Computed properties of FrCsAgGaF6 (F-43m)

FrCsAgGaF6 was modelled from Fr2AgGaF6 (Fm-3m; itself a constructed crystal) by replacing 50% of the Fr by Cs in an ordered pattern.

How was it computed?
We optimised the atoms and lattice with plane-wave r2SCAN in our DFT code, keeping the symmetry. We then ran the hybrid HSE06 (our DFT code) on the result. For comparison we relaxed it with PBEsol (our DFT code).

Computing times, on virtual CPUs of a shared AMD EPYC server
Method | k-points | One run
r2SCAN (our DFT code) | 5×5×5 | 30 s on 1 CPU
PBEsol (our DFT code) | 5×5×5 | 20 s on 1 CPU
r2SCAN+D3(BJ)-ATM (our DFT code) | 5×5×5 | 52 s on 2 CPUs
DD-PBE0 (VASP) | 3×3×3 | not given
HSE06 (our DFT code) | 3×3×3 | 54 s on 1 CPU
HSE06+BSE (VASP) | 5×5×5 | not given
One run is the wall time to compute the 10-atom cell from scratch, at fixed geometry with those k-points, plus any analysis of its bands, orbitals and charges, which differs between methods. One run of DD-PBE0 (VASP) leaves out the run for its permittivity. The time of a method with +BSE in its name includes its semilocal bands and screening, but not the run whose gap it borrows.

Where are the atoms?
data_FrCsAgGaF6
_symmetry_space_group_name_H-M 'F-43m'
_symmetry_Int_Tables_number 216
_cell_length_a 8.848
_cell_length_b 8.848
_cell_length_c 8.848
_cell_angle_alpha 90
_cell_angle_beta 90
_cell_angle_gamma 90
loop_
_atom_site_label
_atom_site_fract_x
_atom_site_fract_y
_atom_site_fract_z
F1 0 0 0.2838
Ga1 0 0 0.5
Ag1 0 0 0
Cs1 0.25 0.25 0.75
Fr1 0.25 0.25 0.25

Ga has 6 F at 1.91 Å; Ag has 6 F at 2.51 Å.

What does the calculation predict?
Property | r2SCAN | HSE06 | PBEsol
Band gap (eV) | 3.38 | 4.84 | 2.52
Formation energy (eV/atom) | −2.677 | n/a | −2.410
Volume per atom (Å³) | 17.32 | n/a | 17.06
Mean static permittivity | 7.9 | n/a | 9.1
Bulk modulus (GPa) | n/a | n/a | 50
Harmonic-mean electron mass (m_e) | 0.444 | n/a | 0.406

In r2SCAN the gap is direct; the valence edge is mainly Ag d and F p. The hybrid DD-PBE0 in the program VASP disagrees on the band gap, giving 7.12 eV. Excitons were added by the Bethe-Salpeter equation (HSE06+BSE, in VASP), on r2SCAN bands moved rigidly to the gap of HSE06. In tests, such excitons' binding energies lay 10 to 90% above those of published calculations. The ions are held still. In a polar crystal their screening weakens the real binding, at times severalfold if it is well under 1 eV. The equation's k-mesh and limited bands can put its refractive index 5% off, or 10% near the absorption edge. HSE06's gap is often 1 to 3 eV too narrow in a wide-gap crystal, and about 1 eV in a thin film, which puts the excitons too low by as much, and an index up to 15% too high. In HSE06+BSE, the lowest direct exciton's binding energy is 2.13 eV and the mean refractive index at 589 nm is 1.63. The binding energy counts from the smallest direct gap, and that exciton is dark or weak.

What is known of its stability?
At 0 K, r2SCAN finds no imaginary vibration at the zone centre.